Relaxed structures: Pm-3m ZrIr3(110) on Pm-3m CsPbF3(110)

3 cells of ZrIr3(110) on 2 of CsPbF3(110), with [1-11] along [1-10]; the film is strained by −0.6% and −0.6% in the plane and +0.5% along its normal. The learned potential PET-MAD placed the film on the substrate, for up to three pairs of terminations. DFT then relaxed up to 6 Å on each side of the interface, with the rest of the substrate held and the rest of the film rigid, and the same atoms of each slab alone.

The interface (12 Cs, 36 F, 45 Ir, 12 Pb and 15 Zr atoms), relaxed in r2SCAN+rVV10:
120
Lattice="0 6.7903 0 -9.603 0 0 0 0 46.08" pbc="T T F"
F -7.203 2.374 6.545
F -2.401 2.374 6.545
Pb -7.207 0.246 7.268
Pb -2.405 0.246 7.268
Cs -4.803 3.562 7.562
Cs -0.001 3.562 7.562
F -9.601 0.367 7.654
F -4.8 0.367 7.654
F -7.217 5.195 8.977
F -2.416 5.195 8.977
F -7.204 1.35 9.189
F -2.403 1.35 9.189
Cs -9.599 0.016 10.71
Cs -4.798 0.016 10.71
Pb -7.195 3.43 10.661
Pb -2.393 3.43 10.661
F -9.585 3.486 10.866
F -4.784 3.486 10.866
F -7.202 1.698 12.347
F -2.401 1.698 12.347
F -7.202 5.093 12.347
F -2.401 5.093 12.347
Pb -7.202 0 14.045
F -4.801 0 14.045
Pb -2.401 0 14.045
F 0 0 14.045
Cs -4.801 3.395 14.045
Cs 0 3.395 14.045
F -7.202 1.698 15.742
F -2.401 1.698 15.742
F -7.202 5.093 15.742
F -2.401 5.093 15.742
Cs -4.801 0 17.44
Cs 0 0 17.44
Pb -7.202 3.395 17.44
F -4.801 3.395 17.44
Pb -2.401 3.395 17.44
F 0 3.395 17.44
F -7.202 1.698 19.138
F -2.401 1.698 19.138
F -7.202 5.093 19.138
F -2.401 5.093 19.138
F -4.87 0.338 20.457
F -0.057 0.374 20.487
Cs -0.135 3.472 20.491
Cs -4.674 3.432 20.617
Pb -7.159 0.04 20.818
Pb -2.408 0.089 20.896
F -2.382 2.075 21.998
F -7.024 2.267 22.307
F -8.696 5.083 22.603
F -5.918 5.246 22.61
F -2.162 6.03 23.324
Cs -9.539 1.004 23.478
Pb -7.234 4.039 23.884
Cs -4.542 0.793 23.98
F -4.867 3.888 25.067
F -7.469 6.305 25.084
F -2.011 2.004 25.152
Pb -1.586 5.085 25.612
Zr -1.577 1.774 27.096
Zr -4.723 4.016 27.082
Zr -7.857 6.275 27.1
Ir -9.354 3.911 27.238
Ir -3.25 6.353 27.291
Ir -6.308 1.762 27.368
Ir -0.692 6.291 28.426
Ir -8.724 1.723 28.517
Ir -3.919 1.773 28.535
Ir -7.083 4.03 28.525
Ir -2.318 4.006 28.459
Ir -5.537 6.27 28.542
Ir -1.506 1.748 29.907
Zr -9.537 4.031 29.941
Ir -4.693 4.026 29.925
Ir -7.929 6.272 29.922
Zr -6.317 1.754 30.001
Zr -3.073 6.261 29.966
Ir -8.725 1.754 31.338
Ir -3.895 1.751 31.344
Ir -7.114 4.026 31.349
Ir -2.309 4.009 31.346
Ir -0.7 6.278 31.342
Ir -5.506 6.271 31.35
Ir -6.31 1.751 32.736
Zr -1.507 1.752 32.736
Ir -9.511 4.015 32.736
Zr -4.708 4.015 32.736
Zr -7.909 6.279 32.736
Ir -3.109 6.278 32.736
Ir -8.709 1.752 34.138
Ir -3.908 1.752 34.136
Ir -7.109 4.015 34.136
Ir -2.307 4.015 34.138
Ir -5.508 6.279 34.138
Ir -0.707 6.279 34.136
Zr -6.309 1.754 35.53
Ir -1.506 1.75 35.522
Zr -9.51 4.017 35.53
Ir -4.707 4.014 35.522
Ir -7.908 6.277 35.522
Zr -3.108 6.281 35.53
Ir -8.715 1.741 36.92
Ir -3.901 1.76 36.921
Ir -7.102 4.024 36.921
Ir -2.313 4.005 36.92
Ir -5.514 6.268 36.92
Ir -0.7 6.287 36.921
Ir -6.305 1.752 38.348
Zr -1.504 1.753 38.343
Ir -9.506 4.015 38.348
Zr -4.705 4.017 38.343
Zr -7.906 6.28 38.343
Ir -3.104 6.278 38.348
Ir -3.918 1.729 39.576
Ir -8.691 1.772 39.574
Ir -7.119 3.992 39.576
Ir -2.289 4.036 39.574
Ir -5.49 6.299 39.574
Ir -0.717 6.256 39.576

The strained slab of Pm-3m ZrIr3(110) alone (45 Ir and 15 Zr atoms), relaxed in r2SCAN+rVV10:
60
Lattice="0 6.7903 0 -9.603 0 0 0 0 25.6" pbc="T T F"
Zr -1.483 1.731 6.634
Zr -4.684 3.995 6.634
Zr -7.885 6.258 6.634
Ir -6.285 1.731 6.696
Ir -9.486 3.994 6.696
Ir -3.084 6.258 6.696
Ir -8.683 1.737 7.889
Ir -3.887 1.725 7.889
Ir -7.088 3.988 7.89
Ir -2.281 4 7.89
Ir -5.482 6.264 7.889
Ir -0.686 6.252 7.89
Ir -1.484 1.731 9.299
Ir -4.685 3.994 9.299
Ir -7.886 6.258 9.299
Zr -6.285 1.731 9.382
Zr -9.486 3.995 9.382
Zr -3.084 6.258 9.382
Ir -8.691 1.727 10.753
Ir -3.879 1.735 10.752
Ir -7.08 3.998 10.753
Ir -2.289 3.991 10.753
Ir -5.49 6.254 10.753
Ir -0.678 6.262 10.752
Ir -6.286 1.731 12.143
Zr -1.483 1.732 12.143
Ir -9.487 3.994 12.143
Zr -4.684 3.995 12.143
Zr -7.885 6.258 12.143
Ir -3.085 6.258 12.143
Ir -8.685 1.732 13.545
Ir -3.884 1.732 13.543
Ir -7.085 3.995 13.543
Ir -2.283 3.995 13.545
Ir -5.484 6.258 13.545
Ir -0.683 6.259 13.543
Zr -6.285 1.734 14.937
Ir -1.482 1.73 14.929
Zr -9.486 3.997 14.937
Ir -4.683 3.994 14.929
Ir -7.884 6.257 14.929
Zr -3.084 6.261 14.937
Ir -8.691 1.721 16.327
Ir -3.877 1.74 16.328
Ir -7.078 4.004 16.328
Ir -2.289 3.985 16.327
Ir -5.49 6.248 16.327
Ir -0.676 6.267 16.328
Ir -6.281 1.731 17.755
Zr -1.48 1.733 17.75
Ir -9.482 3.995 17.755
Zr -4.681 3.996 17.75
Zr -7.882 6.26 17.75
Ir -3.08 6.258 17.755
Ir -3.893 1.709 18.984
Ir -8.667 1.752 18.981
Ir -7.094 3.972 18.984
Ir -2.265 4.016 18.981
Ir -0.693 6.236 18.984
Ir -5.466 6.279 18.981

The interface (12 Cs, 36 F, 45 Ir, 12 Pb and 15 Zr atoms), relaxed in r2SCAN+rVV10:
120
Lattice="0 6.7903 0 -9.603 0 0 0 0 46.08" pbc="T T F"
F -7.203 2.374 6.824
F -2.401 2.374 6.824
Pb -7.207 0.246 7.547
Pb -2.405 0.246 7.547
Cs -4.803 3.562 7.841
Cs -0.001 3.562 7.841
F -9.601 0.367 7.933
F -4.8 0.367 7.933
F -7.217 5.195 9.256
F -2.416 5.195 9.256
F -7.204 1.35 9.468
F -2.403 1.35 9.468
Pb -7.195 3.43 10.939
Pb -2.393 3.43 10.939
Cs -9.599 0.016 10.989
Cs -4.798 0.016 10.989
F -9.585 3.486 11.145
F -4.784 3.486 11.145
F -7.202 1.698 12.626
F -2.401 1.698 12.626
F -7.202 5.093 12.626
F -2.401 5.093 12.626
Pb -7.202 0 14.323
F -4.801 0 14.323
Pb -2.401 0 14.323
F 0 0 14.323
Cs -4.801 3.395 14.323
Cs 0 3.395 14.323
F -7.202 1.698 16.021
F -2.401 1.698 16.021
F -7.202 5.093 16.021
F -2.401 5.093 16.021
Cs -4.801 0 17.718
Cs 0 0 17.718
Pb -7.202 3.395 17.718
F -4.801 3.395 17.718
Pb -2.401 3.395 17.718
F 0 3.395 17.718
F -7.202 1.698 19.416
F -2.401 1.698 19.416
F -7.202 5.093 19.416
F -2.401 5.093 19.416
F -0.015 0.002 20.767
F -4.809 6.745 20.771
Cs -9.578 3.383 21.024
Cs -4.765 3.415 21
Pb -7.222 6.769 21.063
Pb -2.415 6.762 21.08
F -2.194 4.741 22.486
F -7.247 4.75 22.462
F -7.311 1.853 22.781
F -2.515 1.873 22.821
Cs -4.909 0.324 23.94
Cs -0.101 0.312 23.949
F -4.779 4.025 23.957
Pb -7.074 3.593 24.487
Pb -2.492 3.614 24.548
F -9.552 4.082 24.667
F -7.273 5.97 24.928
F -2.524 5.994 24.879
Ir -1.425 1.921 26.929
Ir -6.222 1.983 26.906
Ir -9.443 4.117 26.863
Ir -4.619 4.145 26.911
Ir -2.99 6.389 26.902
Ir -7.744 6.51 26.898
Ir -5.385 6.451 28.149
Ir -8.614 1.901 28.165
Zr -3.802 1.897 28.177
Zr -7.053 4.213 28.204
Ir -2.215 4.179 28.201
Zr -0.583 6.415 28.173
Ir -6.209 1.93 29.593
Ir -1.409 1.91 29.596
Ir -9.415 4.186 29.571
Ir -4.613 4.186 29.571
Ir -7.817 6.452 29.579
Ir -3.004 6.455 29.576
Zr -8.612 1.921 30.985
Ir -3.813 1.92 30.981
Ir -7.013 4.191 30.98
Zr -2.213 4.182 30.984
Zr -5.407 6.447 30.975
Ir -0.61 6.436 30.979
Ir -6.21 1.919 32.381
Ir -1.409 1.919 32.379
Ir -9.411 4.182 32.381
Ir -4.61 4.183 32.379
Ir -7.811 6.446 32.379
Ir -3.009 6.446 32.381
Ir -8.613 1.918 33.781
Zr -3.81 1.919 33.781
Zr -7.011 4.182 33.781
Ir -2.211 4.182 33.781
Ir -5.411 6.445 33.781
Zr -0.609 6.446 33.781
Ir -6.204 1.925 35.174
Ir -1.414 1.91 35.175
Ir -9.405 4.189 35.174
Ir -4.615 4.173 35.175
Ir -7.816 6.437 35.175
Ir -3.003 6.452 35.174
Zr -8.611 1.919 36.547
Zr -2.208 4.182 36.547
Zr -5.41 6.445 36.547
Ir -3.809 1.918 36.615
Ir -7.01 4.181 36.615
Ir -0.608 6.445 36.615
Ir -6.207 1.919 38.025
Ir -1.409 1.913 38.025
Ir -9.408 4.183 38.025
Ir -4.61 4.176 38.025
Ir -7.811 6.439 38.025
Ir -3.006 6.446 38.025
Ir -8.611 1.915 39.22
Ir -2.209 4.178 39.22
Ir -5.41 6.442 39.22
Zr -3.806 1.917 39.305
Zr -7.007 4.18 39.305
Zr -0.605 6.444 39.305

The strained slab of Pm-3m ZrIr3(110) alone (45 Ir and 15 Zr atoms), relaxed in r2SCAN+rVV10:
60
Lattice="0 6.7903 0 -9.603 0 0 0 0 25.6" pbc="T T F"
Ir -6.212 1.913 6.612
Ir -1.414 1.917 6.612
Ir -9.414 4.177 6.612
Ir -4.615 4.18 6.612
Ir -7.816 6.443 6.612
Ir -3.011 6.44 6.612
Ir -8.615 1.915 7.836
Ir -2.212 4.178 7.836
Ir -5.414 6.442 7.835
Zr -3.813 1.915 7.859
Zr -7.014 4.178 7.859
Zr -0.612 6.442 7.86
Ir -6.211 1.919 9.268
Ir -1.414 1.911 9.268
Ir -9.412 4.182 9.268
Ir -4.615 4.174 9.268
Ir -7.817 6.438 9.268
Ir -3.01 6.446 9.268
Zr -8.614 1.915 10.665
Ir -3.813 1.915 10.664
Ir -7.014 4.178 10.664
Zr -2.212 4.178 10.665
Zr -5.413 6.442 10.665
Ir -0.612 6.442 10.664
Ir -6.214 1.915 12.059
Ir -1.413 1.915 12.057
Ir -9.415 4.178 12.059
Ir -4.614 4.178 12.057
Ir -7.815 6.442 12.057
Ir -3.013 6.442 12.059
Ir -8.616 1.914 13.459
Zr -3.813 1.915 13.459
Zr -7.014 4.178 13.459
Ir -2.214 4.178 13.459
Ir -5.415 6.441 13.459
Zr -0.612 6.442 13.459
Ir -6.208 1.921 14.852
Ir -1.417 1.906 14.852
Ir -9.409 4.185 14.852
Ir -4.618 4.169 14.852
Ir -7.819 6.433 14.852
Ir -3.007 6.448 14.852
Zr -8.614 1.915 16.225
Zr -2.212 4.178 16.225
Zr -5.413 6.441 16.225
Ir -3.813 1.914 16.293
Ir -7.014 4.177 16.293
Ir -0.612 6.441 16.293
Ir -6.211 1.915 17.703
Ir -1.413 1.908 17.703
Ir -9.412 4.179 17.703
Ir -4.614 4.172 17.703
Ir -7.815 6.435 17.703
Ir -3.01 6.442 17.703
Ir -8.615 1.911 18.898
Ir -2.213 4.174 18.898
Ir -5.414 6.438 18.898
Zr -3.81 1.913 18.983
Zr -7.011 4.176 18.983
Zr -0.609 6.44 18.983
